Relaxed point defects in CdZn3Sn4N8 (P1)

Each is one defect in a periodic cell, named by the atoms that it adds and removes. Nearby atoms may have rearranged, and its site needn't be the most stable one. Unless it was free, the lattice is the bulk crystal's, which may come from another functional.

One interstitial Sn atom (Cd4N32Sn17Zn12, charge +2), loosely relaxed in r2SCAN+rVV10:
65
Lattice="5.8832 -6.8131 -5.5203 5.8848 -6.8133 5.5222 -5.8981 -6.8262 5.5205" pbc="T T T"
N 6.394 -9.407 -3.29
Sn 5.328 -7.779 -2.719
N 5.378 -11.204 -0.739
N 2.659 -9.35 -0.669
N 5.366 -7.584 -0.68
N 2.45 -5.943 -0.705
N 2.425 -12.766 -0.635
Sn 0.464 -12.763 -0.017
Sn 6.392 -12.799 0.012
Sn 3.491 -11.1 0.007
Sn 9.304 -11.103 -0.043
Cd 0.516 -9.384 0.02
Zn 3.453 -7.605 -0.024
Sn 0.513 -5.984 0.024
Cd 0.498 -2.545 -0.018
Cd 6.38 -9.414 0.07
Sn 3.403 -4.27 0.098
N 0.041 -12.783 2.011
N 8.909 -11.085 1.984
N 3.553 -7.444 2.012
N 3.437 -14.459 2.077
N 9.254 -14.481 2.127
N 6.26 -12.81 2.076
N 3.547 -10.969 2.08
N 0.521 -5.949 2.091
N 3.432 -4.215 2.142
N 6.373 -16.24 2.237
N 0.713 -9.218 2.24
N 6.361 -9.29 2.308
Sn 8.35 -16.223 2.807
Sn 2.461 -16.141 2.809
Sn 5.386 -14.53 2.791
Zn 8.089 -12.895 2.774
Zn 5.486 -11.055 2.785
Sn 2.759 -9.125 2.788
Sn -0.483 -7.612 2.802
Sn 5.453 -7.522 2.81
Zn 2.446 -5.894 2.789
Zn -0.456 -4.307 2.779
Zn 3.01 -12.77 2.953
Zn -1.485 -11.859 2.966
Sn 0.94 -11.169 3.083
N -0.598 -11.307 4.74
N 5.324 -17.968 4.794
N 2.607 -16.151 4.85
N 5.344 -14.392 4.835
N 5.381 -11.197 4.795
N -0.56 -7.587 4.847
N 5.315 -7.542 4.847
N 2.437 -5.988 4.826
N 2.536 -12.817 4.932
N -3.236 -9.351 4.858
N 2.685 -9.321 4.854
Cd 0.514 -9.367 5.545
Zn -2.457 -7.62 5.542
Zn 3.484 -14.507 5.604
Sn 0.567 -12.878 5.593
Sn 3.509 -11.078 5.58
Zn 3.435 -7.596 5.604
N 3.464 -14.474 7.63
N 0.583 -12.708 7.633
N 3.472 -11.076 7.642
Sn 2.446 -16.122 8.334
Zn 2.526 -12.76 8.325
Zn -0.507 -11.097 8.299

One interstitial Sn atom (Cd4N32Sn17Zn12, charge +3, atomic moments summing to 0.7 μB), loosely relaxed in r2SCAN+rVV10:
65
Lattice="5.8832 -6.8131 -5.5203 5.8848 -6.8133 5.5222 -5.8981 -6.8262 5.5205" pbc="T T T"
N 6.379 -9.34 -3.295
Sn 5.343 -7.614 -2.77
N 5.382 -11.155 -0.697
N 5.315 -7.517 -0.717
N 2.424 -5.955 -0.712
N 2.56 -9.307 -0.581
N 2.362 -12.772 -0.53
Sn 0.291 -12.742 -0.173
Sn 3.476 -11.057 -0.056
Sn 6.418 -12.755 0.008
Sn 9.277 -11.077 0.008
Cd 0.403 -9.329 0.045
Cd 6.37 -9.307 -0.013
Zn 3.429 -7.588 0.029
Sn 0.534 -5.969 0.037
Sn 3.454 -4.306 0.01
Cd 0.465 -2.556 -0.023
Zn 2.205 -12.927 1.686
N 0.312 -12.76 1.929
N 9.279 -14.464 2.066
N 3.506 -14.436 2.143
N 6.402 -12.792 2.086
N 3.436 -11.166 2.1
N 9.298 -11.07 2.077
N 3.395 -7.676 2.054
N 0.511 -5.945 2.09
N 3.424 -4.26 2.076
N 6.429 -9.315 2.238
N 0.477 -9.37 2.278
N -2.406 -4.252 2.338
Sn 5.583 -14.627 2.603
Zn -0.532 -11.091 2.741
Zn 5.628 -11.002 2.666
Sn 5.332 -7.642 2.732
Sn 2.468 -16.195 2.774
Zn 8.375 -12.757 2.767
Sn 2.477 -9.388 2.778
Sn -0.478 -7.614 2.817
Zn 2.476 -5.965 2.761
Zn -0.395 -4.264 2.819
Sn 8.401 -16.133 2.897
Sn 3.81 -12.728 3.664
N 5.255 -17.883 4.724
N 5.198 -14.229 4.655
N 5.176 -11.296 4.744
N 2.597 -16.138 4.827
N -0.56 -11.207 4.757
N 2.623 -9.326 4.838
N 5.255 -7.603 4.777
N 2.441 -5.944 4.804
N -3.298 -9.388 4.864
N -0.548 -7.536 4.87
N 2.506 -12.695 5.216
Cd 0.48 -9.41 5.438
Zn -2.439 -7.686 5.406
Sn 0.473 -12.77 5.549
Zn 3.378 -7.593 5.535
Zn 3.389 -14.591 5.753
Sn 3.427 -10.888 5.845
N 0.487 -12.798 7.632
N 3.443 -14.461 7.714
N 0.596 -9.544 7.708
Zn -0.542 -11.142 8.241
Sn 2.502 -16.193 8.333
Zn 2.427 -12.794 8.322

N in place of one Cd atom (Cd3N33Sn16Zn12, charge +1), loosely relaxed in r2SCAN+rVV10:
64
Lattice="5.8832 -6.8131 -5.5203 5.8848 -6.8133 5.5222 -5.8981 -6.8262 5.5205" pbc="T T T"
N 6.32 -9.366 -3.327
Sn 5.36 -7.602 -2.779
N 2.425 -12.735 -0.706
N 8.375 -12.738 -0.693
N 5.397 -11.191 -0.744
N 2.664 -9.352 -0.718
N 5.364 -7.544 -0.72
N 2.443 -6.024 -0.709
Cd 0.396 -2.569 -0.07
Sn 6.412 -12.779 0.023
Sn 0.532 -12.561 0.03
Sn 3.476 -11.074 -0.033
Sn 9.276 -11.021 0.017
Zn 3.458 -7.676 -0.019
Sn 0.557 -6.208 0.042
Sn 3.4 -4.32 0.023
Cd 6.284 -9.363 0.076
N 3.449 -11.099 2.049
N 3.44 -7.627 2.038
N 3.367 -14.479 2.075
N 9.303 -14.456 2.052
N 6.362 -12.842 2.121
N 0.482 -12.722 2.087
N 9.285 -11.074 2.078
N 0.496 -6.022 2.094
N 3.408 -4.26 2.11
N 6.325 -9.362 2.358
Sn 5.349 -14.598 2.583
N 0.49 -9.398 2.634
Sn 2.398 -16.188 2.744
Zn 2.454 -12.745 2.749
Sn 2.505 -9.365 2.701
Zn -0.493 -4.305 2.744
Sn 8.391 -16.191 2.776
Zn 8.328 -12.806 2.761
Zn 5.37 -11.158 2.788
Zn -0.527 -11.085 2.788
Sn -0.536 -7.666 2.823
Sn 5.355 -7.566 2.805
Zn 2.461 -5.979 2.765
N 5.424 -17.387 4.751
N 2.528 -16.148 4.817
N 5.533 -15.051 4.76
N 2.436 -12.799 4.821
N 5.385 -11.441 4.801
N -0.608 -11.219 4.819
N 2.838 -9.371 4.769
N -3.312 -9.378 4.86
N -0.614 -7.519 4.891
N 5.351 -7.33 4.855
N 5.865 -16.198 5.308
Cd 0.593 -9.393 5.288
Sn 0.483 -12.768 5.532
Sn 3.494 -11.152 5.534
Zn -2.528 -7.621 5.531
Zn 3.456 -7.622 5.545
Zn 3.165 -14.475 5.615
N 3.399 -14.478 7.598
N 0.485 -12.736 7.62
N 3.446 -11.107 7.6
N 0.569 -9.414 7.567
Zn -0.489 -11.012 8.127
Sn 2.443 -16.187 8.332
Zn 2.447 -12.747 8.289

N in place of one Cd atom (Cd3N33Sn16Zn12, charge +3), loosely relaxed in r2SCAN+rVV10:
64
Lattice="5.8832 -6.8131 -5.5203 5.8848 -6.8133 5.5222 -5.8981 -6.8262 5.5205" pbc="T T T"
N 6.34 -9.384 -3.324
Sn 5.348 -7.643 -2.783
N 8.374 -12.759 -0.682
N 5.413 -11.249 -0.733
N 2.679 -9.374 -0.678
N 5.357 -7.556 -0.725
N 2.459 -6.014 -0.714
Sn 3.49 -11.117 -0.061
Cd 0.404 -2.561 -0.061
Sn 6.412 -12.853 0.017
Sn 9.258 -11.048 0.047
Cd 6.298 -9.387 0.047
Zn 3.46 -7.671 -0.04
Sn 3.451 -4.313 -0.014
Sn 0.575 -12.644 0.072
Sn 0.587 -6.099 0.083
N -0.107 -9.352 0.275
N 0.217 -9.359 1.622
N 9.291 -14.489 2.024
N 3.439 -11.15 2.026
N 3.409 -7.624 2.021
N 3.443 -14.51 2.105
N 6.348 -12.893 2.128
N 0.496 -12.764 2.116
N 9.232 -11.083 2.103
N 0.51 -5.982 2.123
N 3.443 -4.285 2.091
N 6.426 -16.249 2.194
N 6.299 -9.379 2.338
Sn 2.557 -9.399 2.591
Sn 2.423 -16.213 2.737
Zn -0.61 -11.175 2.717
Sn -0.616 -7.588 2.717
Sn 8.401 -16.208 2.822
Sn 5.378 -14.619 2.793
Zn 2.479 -12.802 2.761
Zn 8.319 -12.831 2.755
Zn 5.4 -11.187 2.766
Sn 5.353 -7.573 2.778
Zn 2.468 -5.966 2.788
Zn -0.492 -4.287 2.758
N -0.544 -11.172 4.724
N 2.685 -9.385 4.667
N 2.553 -16.178 4.805
N 2.464 -12.831 4.812
N 5.364 -11.401 4.785
N -0.548 -7.626 4.763
N 5.334 -7.341 4.832
N -3.436 -5.973 4.798
N -3.305 -9.377 4.878
N 5.515 -14.973 5.149
N 5.51 -17.34 5.163
Sn 0.506 -12.779 5.468
Sn 3.457 -11.148 5.501
Cd 0.575 -9.402 5.462
Zn -2.457 -7.662 5.535
Zn 3.437 -7.641 5.504
Zn 3.234 -14.502 5.587
N 3.325 -14.478 7.587
N 0.468 -12.75 7.568
N 3.438 -11.105 7.575
Zn -0.49 -11.062 8.068
Zn 2.411 -12.743 8.265
Sn 2.407 -16.188 8.351

N in place of one Cd atom (Cd3N33Sn16Zn12, charge -1), loosely relaxed in r2SCAN+rVV10:
64
Lattice="5.8832 -6.8131 -5.5203 5.8848 -6.8133 5.5222 -5.8981 -6.8262 5.5205" pbc="T T T"
N 6.347 -9.403 -3.246
Sn 5.367 -7.637 -2.732
N 2.868 -9.338 -0.789
N 2.277 -12.746 -0.67
N 5.334 -11.234 -0.726
N 5.398 -7.568 -0.672
N 2.44 -6.021 -0.694
Sn 6.373 -12.809 0.01
Sn 0.312 -12.543 0.044
Sn 9.491 -11.244 0.008
Sn 3.402 -11.117 -0.032
Cd 6.353 -9.433 0.028
Zn 3.475 -7.669 0.003
Sn 0.527 -6.098 0.015
Sn 3.416 -4.325 0.009
Cd 0.441 -2.572 0.001
N 6.446 -16.145 2.042
N 9.323 -14.463 2.042
N 3.352 -14.52 2.072
N 0.487 -12.787 2.12
N 6.354 -12.799 2.099
N 3.415 -11.12 2.057
N 9.265 -11.11 2.102
N 3.418 -7.658 2.051
N 0.471 -6.018 2.076
N 3.416 -4.288 2.102
N 6.328 -9.361 2.299
Sn 5.337 -14.518 2.63
N 0.439 -9.423 2.584
Sn 2.457 -9.39 2.702
Sn 2.435 -16.234 2.824
Sn 8.393 -16.185 2.756
Zn 2.424 -12.797 2.752
Zn 8.324 -12.81 2.76
Zn -0.54 -11.14 2.799
Zn 5.363 -11.119 2.767
Sn -0.565 -7.673 2.796
Sn 5.342 -7.606 2.82
Zn 2.434 -6.002 2.773
Zn -0.521 -4.323 2.779
N 5.847 -16.892 4.642
N 5.377 -14.62 4.769
N 2.463 -12.854 4.839
N 5.375 -11.317 4.795
N -0.581 -11.249 4.842
N -3.305 -9.397 4.835
N 2.74 -9.413 4.771
N 2.408 -6.027 4.819
N 2.634 -16.315 4.884
N -0.692 -7.524 4.863
N 5.352 -7.495 4.866
N 6.086 -15.832 5.206
Cd 0.525 -9.372 5.298
Sn 3.471 -11.167 5.521
Zn 3.429 -7.671 5.518
Zn -2.608 -7.618 5.529
Zn 3.356 -14.557 5.553
Sn 0.52 -12.796 5.559
N 3.369 -14.49 7.591
N 3.412 -11.13 7.591
N 0.442 -12.731 7.655
Zn -0.489 -10.954 8.118
Sn 2.437 -16.223 8.296
Zn 2.401 -12.778 8.323

N in place of one Cd atom (Cd3N33Sn16Zn12, charge -3), loosely relaxed in r2SCAN+rVV10:
64
Lattice="5.8832 -6.8131 -5.5203 5.8848 -6.8133 5.5222 -5.8981 -6.8262 5.5205" pbc="T T T"
N 6.345 -9.372 -3.224
Sn 5.334 -7.646 -2.727
N 2.91 -9.247 -0.785
N 2.424 -12.732 -0.676
N 5.322 -11.19 -0.693
N 5.376 -7.476 -0.685
N 2.456 -5.936 -0.714
Sn 6.321 -12.81 0.01
Sn 0.479 -12.706 -0.011
Sn 9.27 -11.106 -0.029
Sn 3.393 -11.021 0.03
Cd 6.309 -9.355 0.022
Sn 0.521 -6.021 0.013
Sn 3.447 -4.26 -0.021
Cd 0.504 -2.582 0.031
Zn 3.459 -7.577 0.054
N 0.575 -10.129 0.379
N 0.237 -9.949 1.489
N 3.393 -4.21 2.039
N 3.408 -14.449 2.072
N 9.293 -14.416 2.058
N 0.484 -12.844 2.069
N 6.348 -12.774 2.092
N 9.253 -11.064 2.065
N 3.436 -11.025 2.101
N 3.466 -7.588 2.094
N 0.499 -5.879 2.076
N 6.356 -16.159 2.214
N 6.362 -9.326 2.281
Sn -0.422 -7.737 2.643
Zn 8.289 -12.763 2.75
Zn 2.459 -12.709 2.743
Sn 2.448 -16.149 2.778
Sn 8.344 -16.143 2.787
Zn -0.627 -11.314 2.783
Zn 5.365 -11.069 2.769
Sn 2.349 -9.283 2.84
Sn 5.379 -7.555 2.807
Zn 2.443 -5.928 2.77
Zn -0.522 -4.302 2.805
Sn 5.354 -14.448 2.853
N 5.052 -18.352 4.54
N 2.573 -16.152 4.839
N 2.465 -12.736 4.804
N 5.4 -11.202 4.791
N -0.534 -11.142 4.757
N -3.262 -9.337 4.81
N -0.62 -7.559 4.774
N 2.361 -5.978 4.838
N 5.306 -14.385 4.867
N 2.742 -9.336 4.928
N 5.403 -7.582 4.865
Sn 0.55 -12.731 5.523
Cd 0.547 -9.307 5.473
Zn -2.472 -7.595 5.519
Zn 3.48 -7.582 5.529
Zn 3.448 -14.443 5.558
Sn 3.515 -11.106 5.55
N 3.362 -14.391 7.589
N 0.514 -12.725 7.579
N 3.417 -11.062 7.625
Zn -0.514 -11.044 8.231
Sn 2.473 -16.116 8.273
Zn 2.462 -12.74 8.311

N in place of one Cd atom (Cd3N33Sn16Zn12, charge +2, atomic moments summing to 0.8 μB), loosely relaxed in r2SCAN+rVV10:
64
Lattice="5.8832 -6.8131 -5.5203 5.8848 -6.8133 5.5222 -5.8981 -6.8262 5.5205" pbc="T T T"
N 6.337 -9.381 -3.325
Sn 5.358 -7.63 -2.788
N 8.367 -12.759 -0.684
N 5.413 -11.252 -0.744
N 2.694 -9.374 -0.68
N 5.359 -7.549 -0.73
N 2.463 -6.009 -0.711
Sn 3.496 -11.123 -0.059
Cd 0.409 -2.555 -0.062
Sn 6.409 -12.857 0.018
Sn 9.289 -11.048 0.041
Cd 6.3 -9.387 0.046
Zn 3.467 -7.666 -0.036
Sn 3.454 -4.313 -0.009
Sn 0.569 -12.604 0.055
Sn 0.582 -6.127 0.067
N -0.086 -9.362 0.278
N 0.251 -9.357 1.662
N 9.297 -14.488 2.024
N 3.436 -11.143 2.025
N 3.409 -7.629 2.021
N 3.455 -14.517 2.116
N 6.347 -12.885 2.13
N 0.498 -12.752 2.106
N 9.232 -11.081 2.105
N 0.498 -5.995 2.11
N 3.44 -4.286 2.096
N 6.432 -16.241 2.199
N 6.295 -9.374 2.337
Sn 2.49 -9.397 2.552
Sn 2.419 -16.215 2.749
Zn -0.599 -11.151 2.718
Sn -0.625 -7.609 2.71
Zn -0.494 -4.297 2.745
Sn 8.405 -16.208 2.822
Sn 5.392 -14.615 2.833
Zn 2.478 -12.806 2.755
Zn 8.32 -12.822 2.754
Zn 5.382 -11.177 2.765
Sn 5.344 -7.576 2.782
Zn 2.456 -5.978 2.783
N 2.68 -9.381 4.646
N -0.536 -11.171 4.731
N 2.538 -16.19 4.81
N 2.474 -12.84 4.813
N 5.374 -11.394 4.786
N -0.549 -7.627 4.759
N 5.338 -7.332 4.836
N -3.432 -5.977 4.803
N -3.3 -9.378 4.88
N 5.497 -17.396 5.159
N 5.436 -14.94 5.163
Sn 0.515 -12.782 5.475
Sn 3.458 -11.142 5.479
Cd 0.575 -9.393 5.473
Zn -2.45 -7.662 5.546
Zn 3.432 -7.643 5.495
Zn 3.294 -14.524 5.573
N 3.312 -14.48 7.592
N 0.462 -12.747 7.574
N 3.433 -11.105 7.561
Zn -0.488 -11.054 8.104
Sn 2.402 -16.193 8.348
Zn 2.41 -12.752 8.264

N in place of one Cd atom (Cd3N33Sn16Zn12, charge -2, atomic moments summing to 0.7 μB), loosely relaxed in r2SCAN+rVV10:
64
Lattice="5.8832 -6.8131 -5.5203 5.8848 -6.8133 5.5222 -5.8981 -6.8262 5.5205" pbc="T T T"
N 6.353 -9.378 -3.231
Sn 5.328 -7.661 -2.731
N 2.909 -9.248 -0.779
N 2.417 -12.732 -0.681
N 5.318 -11.198 -0.69
N 5.369 -7.481 -0.689
N 2.449 -5.923 -0.71
Sn 0.469 -12.768 -0.026
Sn 6.334 -12.8 0.033
Sn 9.284 -11.108 -0.034
Sn 3.392 -11.022 0.026
Cd 6.321 -9.358 0.002
Zn 3.449 -7.562 0.036
Sn 0.512 -6.01 0.007
Sn 3.45 -4.256 -0.011
Cd 0.509 -2.588 0.027
N 0.583 -10.077 0.393
N 0.216 -9.961 1.486
N 3.411 -4.208 2.05
N 3.403 -14.434 2.073
N 9.282 -14.428 2.053
N 0.468 -12.842 2.059
N 6.332 -12.774 2.108
N 9.234 -11.074 2.058
N 3.379 -10.978 2.109
N 3.474 -7.56 2.078
N 0.502 -5.875 2.076
N 6.353 -16.169 2.226
N 6.375 -9.336 2.261
Zn 2.441 -12.713 2.749
Sn -0.374 -7.687 2.722
Sn 8.337 -16.154 2.796
Sn 2.457 -16.142 2.775
Zn 8.279 -12.772 2.757
Zn -0.683 -11.358 2.776
Zn 5.347 -11.069 2.765
Sn 2.363 -9.213 2.815
Sn 5.397 -7.576 2.785
Zn 2.446 -5.908 2.767
Zn -0.528 -4.292 2.804
Sn 5.346 -14.461 2.855
N 5.124 -18.276 4.598
N -0.538 -11.151 4.745
N 2.586 -16.155 4.836
N 2.468 -12.752 4.808
N 5.384 -11.194 4.783
N -3.259 -9.334 4.811
N -0.611 -7.553 4.808
N 5.366 -7.607 4.841
N 2.368 -5.976 4.832
N 5.329 -14.401 4.873
N 2.689 -9.339 4.883
Sn 0.549 -12.738 5.517
Sn 3.495 -11.099 5.529
Cd 0.518 -9.325 5.507
Zn -2.477 -7.593 5.523
Zn 3.449 -7.592 5.529
Zn 3.469 -14.451 5.553
N 3.457 -14.428 7.603
N 0.538 -12.749 7.58
N 3.42 -11.057 7.603
Zn -0.504 -11.064 8.244
Sn 2.481 -16.124 8.275
Zn 2.496 -12.745 8.296

N in place of one Zn atom (Cd4N33Sn16Zn11, charge +1), loosely relaxed in r2SCAN+rVV10:
64
Lattice="5.8832 -6.8131 -5.5203 5.8848 -6.8133 5.5222 -5.8981 -6.8262 5.5205" pbc="T T T"
N 6.328 -9.355 -3.242
Sn 5.277 -7.611 -2.983
N 4.995 -7.631 -0.859
N 3.223 -9.172 -0.818
N 2.35 -5.851 -0.798
N 2.434 -12.726 -0.712
N 8.318 -12.715 -0.713
N 5.367 -11.216 -0.728
N 4.19 -8.483 -0.22
Sn 0.508 -12.771 -0.004
Sn 6.412 -12.818 0.004
Sn 9.353 -11.089 -0.005
Cd 0.416 -9.341 0.039
Sn 0.518 -5.954 0.008
Sn 3.398 -4.324 -0.009
Cd 0.476 -2.624 -0.025
Sn 3.511 -11.166 0.075
Cd 6.482 -9.499 0.064
N 9.219 -14.361 1.913
N 3.396 -14.435 2.062
N 0.465 -12.757 2.082
N 6.333 -12.757 2.067
N 3.377 -11.075 2.119
N 9.308 -11.029 2.064
N 0.463 -5.932 2.084
N 3.415 -4.227 2.072
N 6.366 -16.177 2.344
N 0.456 -9.371 2.252
N 6.355 -9.36 2.278
N 3.354 -7.597 2.283
Sn 8.389 -16.092 2.631
Sn 2.447 -16.155 2.743
Zn 8.288 -12.695 2.747
Zn 2.422 -5.916 2.748
Sn 5.338 -14.417 2.787
Zn 2.402 -12.78 2.785
Zn -0.534 -11.092 2.768
Zn 5.365 -11.097 2.786
Sn 2.449 -9.328 2.799
Sn -0.535 -7.609 2.774
Sn 5.296 -7.649 2.815
Zn -0.532 -4.285 2.761
N 5.375 -17.975 4.78
N 2.631 -16.154 4.804
N 5.318 -14.363 4.84
N 2.321 -12.859 4.838
N -0.584 -11.278 4.787
N 5.258 -11.222 4.794
N -0.561 -7.586 4.835
N 2.552 -9.401 4.869
N -3.26 -9.331 4.851
N 5.351 -7.559 4.885
Zn 3.381 -7.614 5.392
Zn 3.415 -14.446 5.548
Sn 3.369 -11.164 5.522
Zn -2.461 -7.626 5.531
Sn 0.398 -12.86 5.575
Cd 0.414 -9.438 5.55
N 3.397 -14.441 7.596
N 0.438 -12.809 7.627
N 3.383 -11.071 7.612
Sn 2.463 -16.157 8.319
Zn 2.416 -12.765 8.272
Zn -0.537 -11.103 8.275

N in place of one Zn atom (Cd4N33Sn16Zn11, charge +3), loosely relaxed in r2SCAN+rVV10:
64
Lattice="5.8832 -6.8131 -5.5203 5.8848 -6.8133 5.5222 -5.8981 -6.8262 5.5205" pbc="T T T"
N 6.335 -9.348 -3.209
Sn 5.264 -7.653 -2.785
N 2.378 -5.862 -0.772
N 2.392 -12.754 -0.713
N 5.352 -11.207 -0.749
N 2.987 -9.135 -0.533
N 4.947 -7.734 -0.537
Sn 0.464 -12.807 0.013
Sn 6.41 -12.811 0.01
Sn 9.376 -11.071 -0.002
Cd 6.483 -9.49 0.005
Cd 0.469 -9.317 -0.02
Sn 0.518 -5.945 -0.022
Sn 3.393 -4.293 -0.02
Cd 0.453 -2.573 0.002
Sn 3.511 -11.236 0.065
N 3.854 -8.273 0.115
N 3.687 -8.07 1.443
N 3.414 -14.431 2.04
N 9.249 -14.401 1.998
N 0.435 -12.82 2.124
N 6.366 -12.757 2.065
N 3.412 -11.175 2.113
N 9.32 -11.052 2.06
N 0.463 -5.946 2.062
N 3.426 -4.216 2.072
N 0.451 -9.371 2.21
N 6.395 -9.413 2.234
N 6.374 -16.172 2.336
Sn 2.466 -16.117 2.745
Sn 8.372 -16.091 2.749
Sn 2.417 -9.478 2.695
Sn 5.463 -7.665 2.731
Zn -0.545 -4.278 2.745
Sn 5.346 -14.405 2.78
Zn 2.391 -12.836 2.796
Zn 8.302 -12.697 2.767
Zn -0.537 -11.109 2.752
Zn 5.398 -11.118 2.8
Sn -0.533 -7.617 2.772
Zn 2.238 -5.606 2.827
N 2.604 -9.334 4.737
N 5.393 -17.976 4.805
N 2.643 -16.148 4.802
N 5.309 -14.347 4.829
N 2.324 -12.824 4.848
N -0.584 -11.22 4.775
N 5.273 -11.187 4.808
N -3.291 -9.318 4.846
N -0.56 -7.575 4.829
N 5.276 -7.557 4.763
N 2.449 -5.915 4.779
Zn 3.42 -14.434 5.547
Sn 3.381 -11.113 5.513
Cd 0.464 -9.395 5.54
Zn -2.461 -7.634 5.515
Zn 3.386 -7.611 5.454
Sn 0.407 -12.773 5.584
N 3.403 -14.439 7.594
N 0.46 -12.763 7.624
N 3.379 -11.031 7.62
Sn 2.498 -16.175 8.31
Zn 2.446 -12.752 8.272
Zn -0.528 -11.084 8.305

N in place of one Zn atom (Cd4N33Sn16Zn11, charge -1), loosely relaxed in r2SCAN+rVV10:
64
Lattice="5.8832 -6.8131 -5.5203 5.8848 -6.8133 5.5222 -5.8981 -6.8262 5.5205" pbc="T T T"
N 6.394 -9.385 -3.302
Sn 5.408 -7.634 -2.8
N 2.793 -6.771 -1.089
N 2.443 -9.622 -0.792
N 5.605 -7.601 -0.81
N 5.335 -11.176 -0.726
N 8.304 -12.744 -0.624
N 3.321 -7.529 -0.412
Sn 6.359 -12.775 0
Sn 0.503 -12.733 -0.014
Sn 3.43 -11.157 -0.004
Sn 9.357 -11.075 -0.004
Cd 6.382 -9.394 0.049
Cd 0.463 -9.28 0.043
Cd 0.474 -2.469 -0.032
Sn 0.613 -5.75 0.079
Sn 3.233 -4.314 0.093
N 9.35 -14.563 1.974
N 3.423 -14.431 2.115
N 0.472 -12.736 2.058
N 6.383 -12.74 2.085
N 3.408 -11.069 2.077
N 9.279 -11.079 2.088
N 0.464 -5.932 2.148
N 6.324 -16.132 2.239
N 3.427 -4.224 2.168
N 0.427 -9.378 2.305
N 6.354 -9.332 2.292
N 3.352 -7.594 2.277
Zn 8.375 -12.849 2.408
Sn 8.331 -16.237 2.732
Sn 2.463 -16.14 2.819
Sn 5.372 -14.391 2.834
Zn 2.418 -12.74 2.774
Zn -0.554 -11.11 2.798
Zn 5.367 -11.06 2.765
Sn 2.45 -9.34 2.761
Sn -0.544 -7.611 2.784
Sn 5.314 -7.585 2.754
Zn 2.429 -5.924 2.831
Zn -0.52 -4.253 2.775
N 5.348 -17.945 4.794
N 2.413 -12.738 4.826
N -0.753 -11.266 4.821
N 5.315 -11.101 4.777
N 2.52 -9.387 4.842
N -3.261 -9.319 4.842
N -0.58 -7.557 4.839
N 5.313 -7.481 4.818
N -3.447 -6.041 4.829
N 2.668 -16.131 4.869
N 5.4 -14.194 4.895
Zn 3.409 -7.67 5.448
Zn 3.435 -14.373 5.547
Sn 0.462 -12.775 5.52
Sn 3.429 -11.094 5.511
Cd 0.359 -9.442 5.508
Zn -2.46 -7.639 5.574
N 3.403 -14.472 7.587
N 0.474 -12.748 7.598
N 3.423 -11.124 7.58
Sn 2.452 -16.169 8.315
Zn 2.427 -12.791 8.29
Zn -0.508 -11.061 8.289

N in place of one Zn atom (Cd4N33Sn16Zn11, charge -3), loosely relaxed in r2SCAN+rVV10:
64
Lattice="5.8832 -6.8131 -5.5203 5.8848 -6.8133 5.5222 -5.8981 -6.8262 5.5205" pbc="T T T"
N 6.338 -9.449 -3.145
Sn 5.452 -7.541 -2.814
N 8.395 -12.814 -0.653
N 5.407 -11.233 -0.694
N 2.696 -9.386 -0.673
N 5.376 -7.522 -0.732
N 2.502 -5.975 -0.678
Sn 0.589 -12.751 0.044
Cd 0.537 -9.402 -0.018
Cd 6.41 -9.37 -0.016
Zn 3.491 -7.654 0
Sn 0.57 -5.981 0.015
Sn 3.488 -4.283 -0.011
Sn 6.472 -12.792 0.087
Sn 3.509 -11.133 0.061
Cd 0.52 -2.56 0.111
Sn 9.514 -11.247 0.175
N 2.574 -14.448 1.683
N -0.632 -12.576 1.659
N 1.709 -13.61 1.991
N 9.306 -14.552 2.107
N 3.572 -10.981 2.078
N 3.411 -7.619 2.069
N 0.536 -5.953 2.097
N 3.447 -4.297 2.063
N 6.426 -12.808 2.152
N 9.154 -10.992 2.198
N 6.337 -9.313 2.245
N 6.413 -16.193 2.285
N 0.509 -9.379 2.272
Sn 8.394 -16.228 2.791
Sn 5.201 -14.483 2.764
Zn 8.385 -12.827 2.775
Zn 5.442 -11.11 2.773
Zn -0.584 -11.024 2.813
Sn 2.526 -9.391 2.761
Sn -0.476 -7.628 2.764
Sn 5.35 -7.591 2.787
Zn 2.479 -5.954 2.803
Zn -0.509 -4.317 2.804
Sn 2.489 -16.27 2.875
N 5.412 -17.995 4.697
N -3.4 -5.914 4.728
N -0.489 -11.162 4.817
N 5.426 -11.184 4.811
N 2.7 -9.379 4.82
N -3.245 -9.349 4.846
N -0.49 -7.553 4.824
N 5.43 -7.556 4.824
N 2.689 -16.3 4.933
N 5.397 -14.383 4.872
N 2.504 -12.852 4.951
Zn -2.407 -7.578 5.38
Zn 3.473 -14.502 5.533
Sn 0.574 -12.785 5.506
Sn 3.492 -11.168 5.487
Cd 0.574 -9.356 5.579
Zn 3.531 -7.663 5.594
N 3.455 -14.454 7.619
N 0.482 -12.777 7.586
N 3.468 -11.106 7.582
Zn 2.454 -12.74 8.222
Zn -0.473 -11.077 8.249
Sn 2.404 -16.099 8.315
